Relaxed structures from a DFT study of gaseous Re(NH2); name: amidorhenium

They can include metastable forms and fragments. An ion may have rearranged or come apart. Learned potentials proposed many of the starting structures.

The neutral form of Re(NH2) (2 H, 1 N and 1 Re atoms, quintet), relaxed in ωB97X-D3(BJ):
4
pbc="F F F"
Re 0.445 -0.806 1.411
N 0.08 0.214 -0.168
H 0.203 -0.233 -1.07
H -0.728 0.825 -0.173

The cation of Re(NH2) (2 H, 1 N and 1 Re atoms, charge +1, sextet), relaxed in ωB97X-D3(BJ):
4
pbc="F F F"
Re 0.489 -0.82 1.4
N -0.056 0.093 -0.159
H 0.238 -0.171 -1.093
H -0.671 0.899 -0.149
